Relaxed structures from a DFT study of the aqueous cleavage of the Si-Si bond of SiH(OH)-SiH2 in the ring SiH(OH)(SiH2)3 (a cluster model of amorphous silicon) by OH⁻; 3 further explicit waters

They can include metastable forms and fragments. Learned potentials proposed many of the starting structures.

The reactants' complex (15 H, 5 O and 4 Si atoms, charge -1, singlet), relaxed in B3LYP-D4 in a continuum of water:
24
pbc="F F F"
O -0.966 -0.209 -0.245
Si 0.527 -0.644 -0.666
Si 2.378 0.833 -0.434
Si 3.732 -1.08 -0.115
Si 1.783 -2.206 0.611
O -2.344 -1.901 1.279
O -3.038 2.974 -0.324
O -1.212 1.798 1.468
O -2.698 0.733 -1.99
H -2.112 -1.665 2.189
H 0.625 -1.145 -2.079
H 2.739 1.787 -1.521
H 2.328 1.6 0.845
H 4.248 -1.621 -1.402
H 4.869 -0.973 0.84
H 1.671 -3.671 0.361
H 1.629 -1.982 2.078
H -3.455 0.128 -1.99
H -3.011 2.236 -0.974
H -2.407 2.675 0.368
H -0.353 2.245 1.499
H -1.078 1.027 0.837
H -1.819 -1.264 0.713
H -2.038 0.327 -1.347

The products' complex (15 H, 5 O and 4 Si atoms, charge -1, singlet), relaxed in B3LYP-D4 in a continuum of water:
24
pbc="F F F"
O 1.213 0.222 -1.634
Si 1.913 -0.796 -0.619
Si 0.326 -2.319 0.262
Si -1.213 -1.227 1.66
Si -2.56 0.284 0.473
O -0.946 -0.371 -3.031
O 0.726 2.665 -0.867
O 2.66 -0.063 0.683
O 1.203 2.026 1.734
H 0.932 1.728 -1.197
H 3.037 -1.576 -1.231
H -0.465 -2.996 -0.81
H 0.967 -3.409 1.059
H -0.49 -0.475 2.726
H -2.113 -2.197 2.348
H -3.562 0.919 1.372
H -3.299 -0.423 -0.607
H -0.127 -0.179 -2.479
H 1.441 3.22 -1.209
H 0.366 1.766 2.148
H -1.746 1.362 -0.142
H 2.132 0.631 1.15
H -1.351 -1.145 -2.615
H 0.957 2.351 0.828

An intermediate (15 H, 5 O and 4 Si atoms, charge -1, singlet), relaxed in B3LYP-D4 in a continuum of water:
24
pbc="F F F"
O 1.566 -0.851 -0.361
Si -0.119 -0.687 -0.097
Si -1.768 0.18 -1.523
Si -3.147 -1.553 -0.694
Si -1.648 -2.035 1.07
O 0.268 0.646 1.029
O 3.435 1.186 -0.408
O 1.182 2.902 -0.222
O 2.648 0.819 2.407
H 1.756 -1.547 -1.006
H -0.396 -1.917 -1.118
H -2.417 1.518 -1.32
H -1.461 0.108 -2.983
H -4.453 -1.035 -0.187
H -3.48 -2.666 -1.63
H -1.256 -3.47 1.205
H -2.252 -1.665 2.394
H -0.516 0.927 1.525
H 2.805 1.937 -0.437
H 2.829 0.409 -0.437
H 0.696 2.985 -1.056
H 0.79 2.107 0.222
H 1.748 0.713 2.014
H 3.191 0.988 1.613

An intermediate (15 H, 5 O and 4 Si atoms, charge -1, singlet), relaxed in B3LYP-D4 in a continuum of water:
24
pbc="F F F"
O 1.07 -2.017 0.399
Si -0.57 -2.209 0.275
Si -1.363 -1.486 -1.827
Si -0.308 0.434 -2.682
Si -0.47 2.186 -1.108
O -1.379 -1.505 1.53
O -0.976 1.091 2.109
O 1.593 0.778 3.183
O 2.003 0.545 0.467
H 1.441 -1.101 0.351
H -0.79 -3.668 0.45
H -1.212 -2.65 -2.757
H -2.835 -1.253 -1.711
H 1.118 0.024 -2.892
H -0.844 0.61 -4.074
H -1.975 2.385 -1.191
H -0.041 3.361 -1.972
H -0.119 1.023 2.594
H -0.725 1.509 1.249
H -1.267 -0.53 1.707
H 1.683 -0.102 3.579
H 1.898 0.67 2.253
H 1.276 1.131 0.116
H 2.793 0.773 -0.047
